Relaxed structures: Im-3m Li(110) on P6/mmm TiB2(10-11)

6 cells of Li(110) on 4 of TiB2(10-11), with [1-1-1] along [1-210]; the film is strained by +0.6% and −2.4% in the plane and +0.8% along its normal. The learned potential PET-MAD placed the film on the substrate, for up to three pairs of terminations. DFT then relaxed up to 6 Å on each side of the interface, with the rest of the substrate held and the rest of the film rigid, and the same atoms of each slab alone.

The interface (B48Li30Ti24), relaxed in r2SCAN+rVV10:
102
Lattice="-6.0529 0 0 0 -8.302 0 0 0 35.84" pbc="T T F"
B -6.051 -6.536 6.794
B -3.024 -6.536 6.794
B -4.538 -2.385 6.794
B -1.511 -2.385 6.794
Ti -4.539 -8.226 7.096
Ti -1.512 -8.226 7.096
Ti -6.052 -4.075 7.096
Ti -3.026 -4.075 7.096
B -4.538 -5.909 7.256
B -1.512 -5.909 7.256
B -6.051 -1.758 7.256
B -3.025 -1.758 7.256
B -4.539 -4.822 8.735
B -1.513 -4.822 8.735
B -6.052 -0.671 8.735
B -3.026 -0.671 8.735
Ti -3.026 -6.615 9.1
Ti 0 -6.615 9.1
Ti -4.539 -2.464 9.1
Ti -1.513 -2.464 9.1
B -3.027 -4.262 9.405
B 0 -4.262 9.405
B -4.54 -0.111 9.405
B -1.514 -0.111 9.405
B -4.539 -7.32 10.779
B -1.513 -7.32 10.779
B -3.026 -3.169 10.779
B 0 -3.169 10.779
Ti -4.54 -4.965 11.102
Ti -1.513 -4.965 11.102
Ti -3.026 -0.814 11.102
Ti 0 -0.814 11.102
B -3.026 -6.764 11.441
B 0 -6.764 11.441
B -4.54 -2.613 11.441
B -1.513 -2.613 11.441
B -3.026 -5.661 12.796
B 0 -5.661 12.796
B -4.54 -1.51 12.796
B -1.513 -1.51 12.796
Ti -4.539 -7.465 13.141
Ti -1.513 -7.465 13.141
Ti -3.026 -3.308 13.132
Ti 0 -3.308 13.132
B -4.54 -5.102 13.457
B -1.513 -5.102 13.457
B -3.026 -0.953 13.467
B 0 -0.953 13.467
B -3.027 -8.166 14.845
B 0 -8.166 14.845
B -4.54 -4.009 14.82
B -1.513 -4.009 14.82
Ti -3.026 -5.807 15.159
Ti 0 -5.807 15.159
Ti -4.54 -1.655 15.184
Ti -1.514 -1.655 15.184
B -4.54 -7.602 15.526
B -1.513 -7.602 15.526
B -3.026 -3.446 15.501
B 0 -3.446 15.501
B -3.027 -2.373 16.946
B -0.001 -2.373 16.946
B -4.538 -6.512 16.955
B -1.512 -6.512 16.955
Ti -4.54 -4.174 17.091
Ti -1.514 -4.174 17.091
Ti -3.029 -0.019 17.143
Ti -0.003 -0.019 17.143
B -6.05 -5.902 17.488
B -3.024 -5.902 17.488
B -4.541 -1.807 17.565
B -1.514 -1.807 17.565
Li -3.033 -2.834 19.146
Li -0.006 -2.835 19.146
Li -4.512 -6.165 19.199
Li -1.486 -6.165 19.199
Li -4.618 -0.553 19.664
Li -1.591 -0.553 19.664
Li -4.787 -4.325 21.701
Li -1.761 -4.325 21.701
Li -5.933 -7.163 21.857
Li -2.906 -7.163 21.857
Li -3.581 -1.668 22.026
Li -0.554 -1.668 22.026
Li -3.704 -5.761 24.339
Li -0.678 -5.761 24.339
Li -5.722 -2.994 24.339
Li -2.695 -2.994 24.339
Li -4.713 -0.226 24.339
Li -1.687 -0.226 24.339
Li -5.722 -7.142 26.769
Li -2.695 -7.142 26.769
Li -4.713 -4.375 26.769
Li -1.687 -4.375 26.769
Li -3.704 -1.608 26.769
Li -0.678 -1.608 26.769
Li -3.701 -5.753 29.145
Li -0.675 -5.753 29.145
Li -5.719 -2.986 29.145
Li -2.692 -2.986 29.145
Li -4.71 -0.218 29.145
Li -1.683 -0.218 29.145

The strained slab of Im-3m Li(110) alone (Li30), relaxed in r2SCAN+rVV10:
30
Lattice="-6.0529 0 0 0 -8.302 0 0 0 23.04" pbc="T T F"
Li -3.694 -5.739 6.717
Li -0.668 -5.739 6.717
Li -5.712 -2.972 6.717
Li -2.686 -2.972 6.717
Li -4.703 -0.204 6.717
Li -1.677 -0.204 6.717
Li -5.713 -7.127 9.091
Li -2.687 -7.127 9.091
Li -4.704 -4.36 9.091
Li -1.678 -4.36 9.091
Li -3.696 -1.593 9.091
Li -0.669 -1.593 9.091
Li -3.697 -5.748 11.517
Li -0.671 -5.748 11.517
Li -5.715 -2.98 11.517
Li -2.688 -2.98 11.517
Li -4.706 -0.213 11.517
Li -1.679 -0.213 11.517
Li -5.715 -7.129 13.947
Li -2.688 -7.129 13.947
Li -4.706 -4.362 13.947
Li -1.679 -4.362 13.947
Li -3.697 -1.594 13.947
Li -0.671 -1.594 13.947
Li -3.694 -5.74 16.323
Li -0.667 -5.74 16.323
Li -5.712 -2.972 16.323
Li -2.685 -2.972 16.323
Li -4.703 -0.205 16.323
Li -1.676 -0.205 16.323
